Relaxed crystal structures

Fe2Rh (P-3m1), relaxed in r2SCAN:
{"group": "P-3m1", "cell": {"a": 4.119, "c": 2.648}, "sites": [["Fe", "2d", "1/3", "2/3", 0.3395], ["Rh", "1a", 0, 0, 0]]}

Fe2Ga (P63/mmc), relaxed in r2SCAN:
{"group": "P6_3/mmc", "cell": {"a": 4.191, "c": 4.968}, "sites": [["Fe", "2a", 0, 0, 0], ["Fe", "2d", "1/3", "2/3", 0.75], ["Ga", "2c", "1/3", "2/3", 0.25]]}
